Relaxed structures from a DFT study of Ag on Sn's site in free-standing monolayer SnO

They can include metastable forms and reference structures, such as a clean host or a free molecule. Learned potentials proposed many of the starting structures, and made any amorphous part.

A slab (AgO50Sn49, charge -2, net moment 1 μB), relaxed in HSE06:
100
Lattice="18.8887 0 0 0 18.8887 0 0 0 18" pbc="T T F"
Sn 16.78 2.001 7.687
Sn 16.772 16.869 7.684
Sn 1.702 1.734 7.917
Sn 13.233 1.962 7.919
Sn 5.518 9.439 7.941
Sn 9.22 9.433 7.942
Sn 13.222 16.926 7.921
Sn 1.71 17.138 7.911
Sn 5.749 1.774 8.011
Sn 9.604 1.933 7.993
Sn 1.907 5.459 7.957
Sn 5.607 5.473 7.963
Sn 9.371 5.72 7.955
Sn 17.039 5.782 7.965
Sn 13.213 5.896 7.959
Sn 1.978 9.449 7.977
Sn 13.198 9.442 7.991
Sn 17.212 9.451 8.042
Sn 13.194 12.99 7.961
Sn 17.03 13.109 7.963
Sn 9.368 13.159 7.956
Sn 1.92 13.429 7.951
Sn 5.628 13.408 7.961
Sn 9.602 16.969 7.993
Sn 5.762 17.119 8.01
O 16.491 18.879 8.329
O 18.616 2.033 8.749
O 18.621 16.83 8.726
O 13.075 0 8.786
O 3.822 1.748 9.03
O 15.109 5.956 9.046
O 1.996 7.44 9.004
O 5.534 7.435 8.995
O 11.141 9.435 8.985
O 15.238 9.447 9.034
O 5.547 11.442 8.991
O 2.006 11.46 9.008
O 15.091 12.935 9.041
O 3.839 17.133 9.027
O 9.69 0.01 9.085
O 7.767 1.876 9.148
O 15.025 2.036 9.145
O 1.868 3.553 9.135
O 9.509 3.884 9.118
O 16.844 3.977 9.073
O 13.22 4.056 9.059
O 0.083 5.583 9.119
O 7.471 5.604 9.12
O 11.266 5.88 9.069
O 9.224 7.597 9.137
O 9.221 11.269 9.13
O 11.25 13.001 9.08
O 0.085 13.309 9.101
O 7.482 13.273 9.134
O 13.198 14.831 9.06
O 16.835 14.905 9.082
O 9.505 15.009 9.104
O 1.883 15.327 9.136
O 15.014 16.841 9.144
O 11.45 2.053 9.212
O 5.719 3.611 9.186
O 3.763 5.437 9.161
O 17.199 7.611 9.233
O 3.769 9.445 9.241
O 7.296 9.432 9.152
O 0.246 9.455 9.245
O 17.191 11.291 9.237
O 3.786 13.45 9.152
O 5.742 15.276 9.178
O 11.44 16.845 9.219
O 7.774 17.027 9.158
O 1.768 18.877 9.188
O 5.865 0.004 9.264
O 13.172 7.736 9.29
O 13.161 11.148 9.288
Sn 15.419 18.882 10.148
Sn 11.54 0.006 10.237
Sn 18.743 3.603 10.167
Sn 15.065 3.909 10.237
Sn 3.773 11.467 10.248
Sn 15.05 14.971 10.238
Sn 18.746 15.278 10.161
Sn 7.761 0.008 10.316
Sn 3.734 3.545 10.276
Sn 7.614 3.737 10.296
Sn 11.393 3.95 10.265
Sn 3.762 7.422 10.25
Sn 0.187 7.469 10.3
Sn 7.365 7.509 10.256
Sn 11.197 7.659 10.277
Sn 15.174 7.66 10.307
Sn 11.188 11.215 10.278
Sn 15.165 11.233 10.306
Sn 0.187 11.433 10.297
Sn 7.371 11.362 10.257
Sn 11.379 14.942 10.266
Sn 7.624 15.154 10.297
Sn 3.752 15.338 10.272
Sn 3.635 18.883 10.27
Ag 18.374 18.874 10.3

A slab (AgO50Sn49, charge +2, net moment 1 μB), relaxed in HSE06:
100
Lattice="18.8887 0 0 0 18.8887 0 0 0 18" pbc="T T F"
Sn 2.017 16.922 7.31
Sn 16.854 16.915 7.318
Sn 9.455 2.103 7.523
Sn 5.498 1.991 7.635
Sn 13.402 1.999 7.631
Sn 9.441 5.671 7.579
Sn 9.437 9.127 7.61
Sn 5.869 13.105 7.583
Sn 13.021 13.092 7.599
Sn 1.923 13.322 7.602
Sn 16.965 13.311 7.61
Sn 5.888 17.004 7.63
Sn 13.008 16.988 7.649
Sn 5.315 5.603 7.75
Sn 13.572 5.619 7.743
Sn 5.521 9.353 7.693
Sn 13.359 9.359 7.696
Sn 9.442 12.941 7.67
O 18.88 16.518 7.743
Sn 1.835 9.589 7.795
Sn 17.068 9.592 7.796
Sn 1.677 5.645 8.023
Sn 17.218 5.654 8.021
Sn 9.456 17.169 8.056
Sn 17.471 1.614 8.549
Sn 1.407 1.611 8.558
O 7.524 2.091 8.609
O 11.381 2.104 8.615
O 7.332 5.624 8.635
O 11.551 5.635 8.625
O 14.947 13.241 8.604
O 3.948 13.265 8.59
O 7.459 9.155 8.734
O 11.413 9.157 8.731
O 9.434 10.977 8.703
O 6.009 15.023 8.65
O 12.89 15 8.674
O 2.081 15.229 8.74
O 16.8 15.219 8.746
O 1.957 18.534 8.749
O 16.913 18.537 8.748
O 5.637 0.238 8.84
O 9.463 0.242 8.792
O 13.255 0.234 8.824
O 9.447 3.924 8.81
O 5.769 11.272 8.827
O 13.112 11.262 8.848
O 0.001 13.529 8.849
O 9.445 15.232 8.79
O 4.171 16.922 8.809
O 14.71 16.911 8.844
O 3.406 1.832 8.92
O 15.474 1.844 8.914
O 5.354 7.467 8.883
O 13.528 7.478 8.887
O 1.805 7.673 8.946
O 17.098 7.684 8.949
O 1.876 11.587 8.901
O 17.029 11.577 8.914
O 5.419 3.703 8.968
O 13.475 3.725 8.957
O 9.437 7.331 8.959
O 3.69 9.583 8.985
O 15.203 9.584 8.97
O 0.013 9.68 9.021
O 7.773 13.047 8.995
O 11.105 13.038 9
O 7.61 17.234 8.997
O 11.293 17.215 9.019
O 1.536 3.594 9.233
O 17.347 3.602 9.227
O 3.476 5.542 9.165
O 15.418 5.561 9.159
O 0.002 5.772 9.445
Sn 18.886 15.484 9.548
Sn 7.489 3.852 9.913
Sn 11.408 3.864 9.909
Sn 3.953 15.08 9.864
Sn 14.936 15.063 9.884
Sn 7.496 0.327 9.972
Sn 11.408 0.329 9.974
Sn 7.43 7.384 9.964
Sn 11.449 7.388 9.961
Sn 7.596 11.063 9.987
Sn 11.276 11.056 9.993
Sn 3.83 11.495 9.993
Sn 15.066 11.48 10.003
Sn 7.626 14.96 10.025
Sn 11.259 14.951 10.036
Sn 3.807 18.702 9.96
Sn 15.076 18.708 9.965
O 18.88 1.419 10.089
Sn 0.009 11.638 10.095
Sn 3.633 3.651 10.219
Sn 15.258 3.667 10.211
Sn 3.633 7.629 10.167
Sn 15.259 7.636 10.163
Sn 0.006 7.826 10.263
Ag 18.886 18.024 10.548
Sn 18.884 3.916 10.69

A slab (AgO50Sn49, charge +2, net moment 1 μB), relaxed in HSE06:
100
Lattice="18.8887 0 0 0 18.8887 0 0 0 18" pbc="T T F"
Sn 16.811 16.946 7.346
Sn 1.956 17.043 7.291
Sn 9.47 2.118 7.505
Sn 5.925 13.024 7.548
Sn 13.358 1.979 7.629
Sn 5.571 2.094 7.605
Sn 9.484 5.695 7.622
Sn 12.986 13.141 7.593
Sn 1.884 13.275 7.562
Sn 16.926 13.338 7.589
Sn 13.003 17.031 7.577
Sn 5.9 17.219 7.558
Sn 9.441 17.159 7.624
Sn 9.46 9.184 7.659
Sn 5.555 9.311 7.726
Sn 13.344 9.41 7.716
Sn 9.443 13.073 7.65
Sn 5.357 5.64 7.781
Sn 13.567 5.638 7.77
Sn 1.812 9.547 7.79
Sn 17.041 9.614 7.788
O 18.886 16.542 7.758
Sn 1.648 5.646 8.04
Sn 17.175 5.662 8.028
O 5.905 15.025 8.531
Sn 17.459 1.609 8.619
Sn 1.4 1.656 8.559
O 11.389 2.098 8.607
O 7.531 2.162 8.593
O 3.942 13.23 8.591
O 14.945 13.289 8.585
O 2.188 15.265 8.606
O 5.666 0.288 8.741
O 9.427 0.274 8.697
O 7.374 5.649 8.666
O 11.586 5.651 8.692
O 9.429 11.039 8.744
O 12.909 15.057 8.658
O 9.402 15.182 8.667
O 14.779 16.921 8.735
O 13.226 0.18 8.79
O 9.484 3.945 8.849
O 7.481 9.173 8.792
O 11.421 9.214 8.777
O 5.745 11.24 8.828
O 0.082 13.552 8.808
O 16.834 15.214 8.77
O 16.952 18.528 8.807
O 1.962 18.568 8.817
O 3.402 1.88 8.918
O 13.488 3.706 8.95
O 13.535 7.527 8.894
O 17.064 7.698 8.926
O 13.122 11.317 8.86
O 1.874 11.55 8.866
O 17.04 11.639 8.898
O 7.691 13.08 8.915
O 4.242 17.018 8.854
O 7.584 17.206 8.874
O 11.242 17.185 8.877
O 15.465 1.795 8.979
O 5.424 3.758 8.989
O 9.475 7.359 8.998
O 5.382 7.467 8.96
O 1.761 7.675 8.975
O 3.676 9.544 8.972
O 15.212 9.638 8.986
O 18.865 9.689 9.017
O 11.125 13.1 8.963
O 17.315 3.596 9.244
O 3.458 5.578 9.169
O 15.393 5.575 9.197
O 1.524 3.636 9.258
O 18.841 5.781 9.451
Sn 4.04 15.102 9.496
Sn 18.852 15.483 9.542
Sn 11.307 0.231 9.91
Sn 7.592 0.288 9.9
Sn 11.424 3.838 9.936
Sn 7.533 3.869 9.937
Sn 7.638 15.112 9.905
Sn 14.884 15.1 9.857
Sn 7.481 7.398 10.016
Sn 11.472 7.431 10.002
Sn 7.611 11.12 9.992
Sn 11.269 11.159 10.007
Sn 3.817 11.429 9.989
Sn 15.054 11.535 10.002
Sn 11.196 15.114 9.957
Sn 15.032 18.687 9.963
Sn 3.855 18.83 9.97
O 0.004 1.459 10.123
Sn 0.005 11.639 10.072
Sn 3.638 3.692 10.227
Sn 15.225 3.666 10.235
Sn 3.614 7.613 10.191
Sn 15.25 7.672 10.173
Sn 18.848 7.832 10.265
Ag 0.055 18.043 10.533
Sn 18.859 3.935 10.709

A slab (AgO50Sn49, charge +1, net moment 2 μB), relaxed in HSE06:
100
Lattice="18.8887 0 0 0 18.8887 0 0 0 18" pbc="T T F"
Sn 2.003 2.058 7.551
Sn 16.811 1.98 7.673
Sn 5.952 2.02 7.907
Sn 16.962 5.53 7.903
Sn 1.932 5.615 7.901
Sn 13.039 5.728 7.899
Sn 5.855 5.87 7.926
Sn 9.498 9.677 7.93
Sn 5.655 16.803 7.89
Sn 9.454 16.793 7.929
Sn 9.43 1.82 7.999
Sn 12.962 1.863 7.952
Sn 9.46 5.853 7.966
Sn 1.76 9.32 8.049
Sn 17.061 9.291 8.031
Sn 5.578 9.507 7.99
Sn 13.37 9.495 7.956
Sn 5.441 13.153 8.008
Sn 9.482 13.191 7.956
Sn 13.487 13.273 8.014
Sn 13.263 16.962 8.015
Sn 1.747 17.119 8.025
O 0.012 2.312 8.123
Sn 1.754 13.182 8.075
Sn 17.111 13.24 8.081
Sn 17.156 17.247 8.422
O 2.104 0.33 8.86
O 14.968 5.589 8.937
O 2.144 3.679 9.001
O 9.422 3.809 9.011
O 12.928 3.829 9.006
O 5.941 3.959 8.977
O 3.909 5.728 8.954
O 7.539 9.661 9.026
O 11.471 9.661 9.038
O 7.408 13.18 8.998
O 11.541 13.23 9.012
O 7.528 16.747 9.021
O 5.731 18.697 8.964
O 16.9 0.314 9.068
O 14.775 1.954 9.053
O 16.833 3.652 9.088
O 0.027 5.371 9.096
O 17.024 7.29 9.146
O 13.19 7.597 9.099
O 9.501 7.862 9.07
O 17.068 11.264 9.083
O 13.51 11.383 9.131
O 1.79 15.172 9.121
O 11.328 16.816 9.083
O 3.64 17.055 9.104
O 9.392 18.674 9.062
O 4.272 1.981 9.179
O 11.2 5.824 9.236
O 7.723 5.892 9.246
O 1.81 7.369 9.176
O 5.738 7.681 9.206
O 3.638 9.345 9.171
O 15.236 9.313 9.222
O 1.739 11.227 9.179
O 5.458 11.321 9.222
O 9.455 14.925 9.226
O 5.465 15.052 9.172
O 13.417 15.154 9.246
O 17.149 15.306 9.219
O 15.254 17.132 9.236
O 13.122 18.778 9.186
O 7.612 1.805 9.253
O 11.191 1.777 9.276
O 18.822 9.256 9.329
O 9.502 11.476 9.273
O 3.559 13.183 9.292
O 15.351 13.308 9.331
O 18.859 13.234 9.38
O 0.082 17.222 9.414
Sn 3.874 0.097 9.867
Sn 0.026 3.444 9.903
Ag 0.119 0.616 10.24
Sn 14.917 3.782 10.185
Sn 3.967 3.874 10.186
Sn 7.565 18.706 10.236
Sn 15.022 0.201 10.282
Sn 11.211 3.848 10.298
Sn 7.662 3.91 10.293
Sn 15.083 7.402 10.265
Sn 3.779 7.49 10.294
Sn 7.647 7.801 10.307
Sn 11.342 7.752 10.28
Sn 7.498 11.407 10.293
Sn 11.494 11.426 10.278
Sn 7.492 14.972 10.272
Sn 11.403 15.014 10.306
Sn 3.638 15.112 10.343
Sn 11.246 18.729 10.318
Sn 18.858 7.285 10.359
Sn 3.615 11.244 10.386
Sn 18.835 11.219 10.414
Sn 15.27 11.278 10.361
Sn 0.073 15.192 10.449
Sn 15.232 15.183 10.425

A slab (AgO50Sn49, charge +1), relaxed in HSE06:
100
Lattice="18.8887 0 0 0 18.8887 0 0 0 18" pbc="T T F"
Sn 2.033 16.928 7.348
Sn 16.856 16.932 7.354
Sn 9.44 2.095 7.494
Sn 5.536 1.993 7.612
Sn 13.344 2.004 7.597
Sn 9.439 5.674 7.611
Sn 5.89 13.12 7.587
Sn 13.003 13.115 7.597
Sn 1.947 13.321 7.603
Sn 16.935 13.319 7.609
Sn 5.876 17.024 7.573
Sn 13.018 17.026 7.578
Sn 9.447 17.142 7.627
Sn 9.443 9.176 7.658
Sn 5.556 9.367 7.712
Sn 13.33 9.364 7.715
Sn 9.447 13.082 7.665
Sn 5.334 5.621 7.76
Sn 13.549 5.626 7.752
Sn 1.842 9.603 7.781
Sn 17.048 9.603 7.783
O 18.886 16.521 7.782
Sn 1.688 5.654 8
Sn 17.209 5.659 7.997
Sn 17.473 1.614 8.549
Sn 1.417 1.61 8.555
O 7.507 2.113 8.58
O 11.376 2.123 8.57
O 14.935 13.242 8.625
O 3.955 13.252 8.609
O 5.971 15.049 8.62
O 12.926 15.045 8.629
O 9.448 0.271 8.686
O 7.332 5.629 8.663
O 11.545 5.63 8.653
O 9.445 11.02 8.747
O 2.087 15.209 8.745
O 9.447 15.171 8.668
O 16.789 15.214 8.742
O 5.658 0.216 8.776
O 13.227 0.229 8.761
O 9.439 3.925 8.837
O 7.477 9.174 8.775
O 11.408 9.169 8.777
O 5.77 11.268 8.833
O 13.118 11.26 8.84
O 18.881 13.509 8.817
O 4.135 16.938 8.762
O 14.742 16.949 8.787
O 1.94 18.533 8.794
O 16.947 18.54 8.81
O 3.411 1.82 8.926
O 15.478 1.834 8.899
O 5.405 3.714 8.946
O 13.479 3.722 8.937
O 5.371 7.481 8.906
O 13.513 7.475 8.909
O 1.801 7.685 8.924
O 17.094 7.685 8.926
O 1.877 11.581 8.895
O 17.011 11.57 8.901
O 7.623 17.19 8.875
O 11.272 17.189 8.878
O 9.439 7.334 8.982
O 3.691 9.584 8.967
O 15.195 9.574 8.967
O 0.004 9.684 8.992
O 7.735 13.08 8.958
O 11.157 13.078 8.962
O 15.417 5.565 9.143
O 1.551 3.61 9.196
O 17.346 3.609 9.196
O 3.478 5.566 9.153
O 0.004 5.777 9.403
Sn -0.001 15.451 9.559
Sn 3.991 15.098 9.846
Sn 7.579 0.235 9.89
Sn 11.313 0.241 9.884
Sn 7.488 3.828 9.914
Sn 11.396 3.831 9.906
Sn 7.667 15.104 9.942
Sn 11.225 15.106 9.946
Sn 14.894 15.099 9.857
Sn 3.852 18.711 9.942
Sn 15.03 18.73 9.94
Sn 7.441 7.396 9.988
Sn 11.441 7.392 9.987
Sn 7.615 11.139 9.993
Sn 11.271 11.137 9.997
Sn 3.844 11.495 9.988
Sn 15.046 11.485 9.996
O 0.002 1.474 10.092
Sn 0.001 11.637 10.068
Sn 3.639 3.659 10.195
Sn 15.249 3.66 10.18
Sn 3.629 7.644 10.153
Sn 15.261 7.639 10.152
Sn 0.004 7.828 10.227
Ag 18.877 18.029 10.484
Sn 0.002 3.911 10.652

A slab (AgO50Sn49, charge +1), relaxed in HSE06:
100
Lattice="18.8887 0 0 0 18.8887 0 0 0 18" pbc="T T F"
Sn 2.033 16.946 7.353
Sn 16.858 16.944 7.354
Sn 9.444 2.107 7.483
Sn 5.544 2.008 7.592
Sn 13.345 2.007 7.599
Sn 9.444 5.687 7.599
Sn 9.444 9.189 7.645
Sn 5.885 13.128 7.585
Sn 13.001 13.128 7.585
Sn 1.951 13.332 7.596
Sn 16.939 13.334 7.597
Sn 5.871 17.038 7.571
Sn 13.015 17.038 7.572
Sn 9.443 17.147 7.616
Sn 5.337 5.636 7.741
Sn 13.551 5.635 7.743
Sn 5.557 9.377 7.699
Sn 13.332 9.378 7.7
Sn 9.444 13.092 7.655
Sn 1.839 9.611 7.766
Sn 17.048 9.613 7.766
O 0 16.535 7.783
Sn 1.684 5.662 7.986
Sn 17.204 5.665 7.986
Sn 1.417 1.622 8.542
Sn 17.471 1.62 8.565
O 7.513 2.131 8.567
O 11.375 2.13 8.569
O 7.338 5.642 8.643
O 11.552 5.642 8.646
O 3.951 13.255 8.61
O 14.936 13.258 8.609
O 5.961 15.055 8.621
O 12.924 15.057 8.62
O 9.443 0.279 8.67
O 9.445 11.031 8.738
O 2.096 15.224 8.736
O 9.444 15.176 8.658
O 16.795 15.223 8.74
O 5.665 0.232 8.758
O 13.223 0.232 8.765
O 9.444 3.941 8.827
O 7.479 9.183 8.762
O 11.411 9.183 8.762
O 5.768 11.272 8.826
O 13.121 11.273 8.826
O 0.002 13.521 8.808
O 4.143 16.958 8.776
O 14.746 16.957 8.774
O 1.937 18.545 8.814
O 16.952 18.545 8.817
O 3.414 1.836 8.896
O 15.475 1.833 8.91
O 5.408 3.73 8.925
O 13.481 3.728 8.931
O 5.374 7.491 8.893
O 13.517 7.491 8.893
O 1.796 7.693 8.909
O 17.09 7.693 8.906
O 3.689 9.588 8.949
O 1.874 11.584 8.882
O 17.014 11.588 8.884
O 7.731 13.088 8.948
O 11.158 13.088 8.949
O 7.621 17.195 8.868
O 11.265 17.196 8.869
O 9.445 7.347 8.97
O 15.199 9.59 8.953
O 18.887 9.692 8.978
O 3.477 5.577 9.135
O 15.412 5.575 9.137
O 1.551 3.621 9.189
O 17.34 3.616 9.194
O -0.002 5.784 9.387
Sn 0.001 15.459 9.557
Sn 3.993 15.108 9.847
Sn 14.894 15.106 9.847
Sn 7.579 0.248 9.876
Sn 11.304 0.247 9.878
Sn 7.49 3.844 9.898
Sn 11.395 3.844 9.9
Sn 7.664 15.113 9.936
Sn 11.222 15.114 9.936
Sn 3.859 18.735 9.938
Sn 15.026 18.729 9.943
Sn 7.444 7.406 9.974
Sn 11.445 7.407 9.974
Sn 7.615 11.147 9.984
Sn 11.273 11.147 9.984
Sn 3.839 11.496 9.98
Sn 15.049 11.499 9.981
O 0.005 1.494 10.094
Sn 3.627 7.652 10.137
Sn 15.262 7.653 10.138
Sn 0.001 11.645 10.054
Sn 3.642 3.671 10.174
Sn 15.245 3.674 10.18
Sn -0.001 7.834 10.211
Ag 0.01 18.039 10.492
Sn 0.005 3.92 10.647

A slab (AgO50Sn49, net moment 1 μB), relaxed in HSE06:
100
Lattice="18.8887 0 0 0 18.8887 0 0 0 18" pbc="T T F"
Sn 2.092 16.92 7.647
Sn 16.882 17.019 7.675
Sn 9.506 9.289 7.849
Sn 13.11 13.173 7.825
Sn 1.867 13.345 7.847
Sn 16.93 13.411 7.835
Sn 5.635 1.964 7.855
Sn 13.158 1.977 7.909
Sn 9.331 2.085 7.854
Sn 13.414 5.617 7.927
Sn 5.453 5.796 7.891
Sn 9.407 5.773 7.858
Sn 13.397 9.369 7.877
Sn 5.539 9.472 7.895
Sn 17.056 9.539 7.935
Sn 1.721 9.587 7.944
Sn 9.51 13.036 7.877
Sn 5.801 13.076 7.856
Sn 5.884 16.927 7.854
Sn 9.416 17.032 7.903
Sn 12.962 17.075 7.872
Sn 1.908 1.722 7.963
Sn 17.116 5.574 8.002
Sn 1.813 5.652 7.976
O 0.023 16.697 8.227
Sn 17.14 1.691 8.35
O 5.791 0.038 8.916
O 9.353 0.168 8.94
O 11.456 5.697 8.922
O 7.391 5.833 8.916
O 7.524 9.338 8.902
O 11.501 9.26 8.948
O 3.839 13.198 8.882
O 14.991 13.32 8.94
O 9.48 15.022 8.921
O 12.972 15.094 8.894
O 2.14 18.646 8.92
O 11.203 2.109 8.983
O 5.538 3.902 8.998
O 17.085 7.537 8.997
O 1.735 7.645 9.033
O 9.547 11.063 9.044
O 13.272 11.266 8.997
O 16.994 11.552 8.986
O 18.803 13.536 9.032
O 5.909 14.92 8.967
O 2.05 15.192 9.037
O 16.78 15.318 9.006
O 4.13 16.865 9.027
O 14.731 17.044 9.024
O 13.039 0.188 9.085
O 15.179 1.823 9.076
O 3.808 1.85 9.079
O 7.494 2.093 9.068
O 1.908 3.706 9.078
O 9.351 4.016 9.085
O 13.479 7.482 9.067
O 5.445 7.675 9.115
O 3.575 9.597 9.064
O 5.677 11.265 9.148
O 1.728 11.553 9.072
O 7.724 12.992 9.082
O 11.299 13.054 9.129
O 16.883 18.674 9.105
O 0.107 1.757 9.242
O 17.117 3.592 9.218
O 13.304 3.76 9.167
O 15.3 5.546 9.197
O 3.617 5.746 9.182
O 9.479 7.512 9.172
O 15.261 9.494 9.151
O 18.799 9.596 9.242
O 7.648 16.981 9.181
O 11.189 17.105 9.187
O 0.017 5.587 9.256
Sn 18.886 15.449 9.926
Sn 3.946 15.05 10.138
Sn 14.912 15.185 10.122
Sn 3.903 18.754 10.134
Sn 7.547 0.104 10.186
Sn 11.172 0.172 10.209
Sn 3.749 3.757 10.244
Sn 11.286 3.904 10.197
Sn 7.433 3.965 10.179
Sn 11.459 7.492 10.188
Sn 7.462 7.588 10.188
Sn 7.628 11.149 10.209
Sn 11.407 11.149 10.195
Sn 3.712 11.443 10.202
Sn 15.121 11.452 10.178
Sn 18.798 11.598 10.247
Sn 7.674 14.975 10.198
Sn 11.253 15.048 10.195
Ag 0.161 18.38 10.185
Sn 14.95 18.797 10.212
Sn 15.157 3.704 10.326
Sn 15.271 7.55 10.266
Sn 18.86 7.614 10.294
Sn 3.601 7.671 10.262
Sn 0.142 3.665 10.353

A slab (AgO50Sn49, net moment 1 μB), relaxed in HSE06:
100
Lattice="18.8887 0 0 0 18.8887 0 0 0 18" pbc="T T F"
Sn 2.041 16.888 7.527
Sn 16.847 16.888 7.527
Sn 9.445 2.065 7.733
Sn 5.88 13.126 7.749
Sn 13.009 13.126 7.748
Sn 5.529 1.959 7.788
Sn 13.361 1.959 7.786
Sn 9.445 5.64 7.778
Sn 9.444 9.18 7.776
Sn 5.585 9.369 7.818
Sn 13.304 9.369 7.817
Sn 9.444 13.093 7.797
Sn 1.954 13.296 7.761
Sn 16.935 13.295 7.76
Sn 5.864 17.03 7.768
Sn 13.026 17.03 7.767
Sn 9.445 17.133 7.816
Sn 5.39 5.624 7.858
Sn 13.5 5.625 7.857
Sn 1.841 9.588 7.886
Sn 17.049 9.588 7.886
Sn 1.731 5.656 7.988
Sn 17.158 5.655 7.988
O 0 16.533 8.03
Sn 1.579 1.657 8.236
Sn 17.31 1.657 8.228
O 7.507 2.081 8.819
O 11.383 2.082 8.819
O 7.369 5.625 8.818
O 11.52 5.626 8.817
O 3.959 13.219 8.788
O 14.931 13.218 8.787
O 5.952 15.032 8.816
O 12.938 15.031 8.815
O 9.444 15.148 8.825
O 5.68 0.151 8.938
O 9.445 0.236 8.912
O 13.209 0.151 8.934
O 7.505 9.191 8.898
O 11.384 9.191 8.898
O 9.444 11.038 8.859
O 0 13.451 8.932
O 2.093 15.161 8.918
O 16.796 15.16 8.918
O 4.114 16.914 8.943
O 14.775 16.914 8.942
O 1.984 18.557 8.884
O 16.905 18.557 8.883
O 3.534 1.816 9.011
O 15.354 1.816 9.006
O 9.445 3.905 9.038
O 5.431 7.495 9.005
O 13.457 7.496 9.005
O 1.813 7.684 9.003
O 17.077 7.685 9.003
O 3.716 9.562 9.037
O 15.173 9.562 9.036
O 5.783 11.253 8.961
O 13.106 11.252 8.96
O 1.889 11.54 9.038
O 17.001 11.539 9.037
O 1.672 3.669 9.096
O 5.432 3.746 9.057
O 13.457 3.747 9.054
O 17.216 3.67 9.095
O 9.444 7.345 9.096
O 0.001 9.658 9.101
O 7.729 13.076 9.086
O 11.16 13.075 9.085
O 7.63 17.147 9.065
O 11.26 17.146 9.064
O 3.53 5.619 9.182
O 15.359 5.62 9.181
O 0 5.75 9.307
O -0.001 1.637 9.662
Sn 0 15.382 9.772
Sn 3.985 15.075 10.025
Sn 14.904 15.075 10.024
Sn 7.563 0.2 10.091
Sn 11.329 0.201 10.09
Sn 7.469 3.832 10.088
Sn 11.422 3.832 10.087
Sn 7.451 7.409 10.111
Sn 11.438 7.409 10.111
Sn 7.626 11.133 10.113
Sn 11.263 11.133 10.113
Sn 3.851 11.444 10.116
Sn 15.038 11.444 10.115
Sn 7.667 15.087 10.107
Sn 11.222 15.086 10.106
Sn 3.8 18.732 10.08
Sn 15.089 18.733 10.078
Sn 3.607 3.686 10.237
Sn 15.282 3.685 10.235
Sn 3.642 7.616 10.219
Sn 15.247 7.616 10.219
Sn 0 11.585 10.189
Sn 0 7.731 10.267
Ag -0.002 18.184 10.253
Sn -0.001 3.738 10.473

A slab (AgO50Sn49, net moment 1 μB), relaxed in HSE06:
100
Lattice="18.8887 0 0 0 18.8887 0 0 0 18" pbc="T T F"
Sn 16.895 1.903 7.64
Sn 2.108 2.006 7.631
Sn 16.916 5.5 7.823
Sn 1.888 5.579 7.842
Sn 13.075 5.7 7.811
Sn 9.52 9.637 7.844
Sn 9.407 1.816 7.916
Sn 12.967 1.794 7.868
Sn 5.876 1.955 7.865
Sn 5.841 5.818 7.857
Sn 9.514 5.827 7.874
Sn 1.737 9.285 7.945
Sn 17.026 9.335 7.932
Sn 5.576 9.43 7.893
Sn 13.374 9.535 7.871
Sn 5.44 13.105 7.904
Sn 9.411 13.166 7.869
Sn 13.432 13.306 7.931
Sn 9.322 16.807 7.864
Sn 5.584 16.923 7.871
Sn 13.198 16.921 7.92
Sn 1.802 13.2 7.987
Sn 17.131 13.286 7.996
Sn 1.873 17.183 7.994
O 0.037 2.246 8.185
Sn 17.197 17.212 8.363
O 2.134 0.283 8.901
O 9.478 3.821 8.919
O 12.951 3.772 8.879
O 14.955 5.566 8.913
O 3.875 5.717 8.866
O 7.56 9.583 8.912
O 7.386 13.097 8.92
O 11.47 13.245 8.924
O 5.747 18.843 8.934
O 14.748 1.857 9.001
O 4.129 2.048 9.043
O 16.784 3.601 8.989
O 2.064 3.74 9.027
O 5.928 3.972 8.967
O 18.804 5.385 9.011
O 16.956 7.332 9.005
O 13.227 7.617 8.967
O 9.563 7.831 8.996
O 3.617 9.283 9.044
O 11.495 9.662 8.965
O 17.065 11.315 9.001
O 5.492 14.994 9.023
O 11.232 16.789 8.957
O 9.341 18.691 8.982
O 16.915 0.252 9.061
O 11.278 5.807 9.145
O 7.758 5.883 9.106
O 1.753 7.344 9.103
O 5.734 7.633 9.142
O 15.215 9.386 9.149
O 1.743 11.197 9.055
O 5.465 11.226 9.118
O 13.475 11.438 9.053
O 9.35 14.912 9.12
O 1.872 15.151 9.07
O 7.454 16.793 9.054
O 3.748 17.039 9.11
O 15.253 17.074 9.101
O 13.086 18.691 9.113
O 11.195 1.74 9.184
O 7.632 1.877 9.192
O 18.785 9.265 9.214
O 9.49 11.43 9.17
O 3.6 13.121 9.197
O 15.325 13.348 9.196
O 13.349 15.157 9.192
O 17.174 15.281 9.177
O 0.014 13.239 9.273
O 0.123 17.163 9.335
Sn 0.002 3.469 9.896
Sn 3.872 0.157 10.145
Sn 14.908 3.71 10.101
Sn 3.959 3.868 10.136
Sn 15.002 0.115 10.205
Ag 0.167 0.567 10.191
Sn 11.249 3.813 10.194
Sn 7.683 3.896 10.206
Sn 18.791 7.292 10.246
Sn 15.075 7.428 10.168
Sn 3.753 7.456 10.2
Sn 11.392 7.739 10.183
Sn 7.667 7.75 10.203
Sn 7.477 11.333 10.191
Sn 11.466 11.437 10.188
Sn 7.411 14.945 10.191
Sn 11.307 15.018 10.206
Sn 11.193 18.696 10.22
Sn 7.517 18.765 10.201
Sn 3.616 11.196 10.268
Sn 18.85 11.232 10.298
Sn 15.258 11.337 10.263
Sn 3.705 15.121 10.258
Sn 15.21 15.19 10.327
Sn 0.139 15.188 10.369
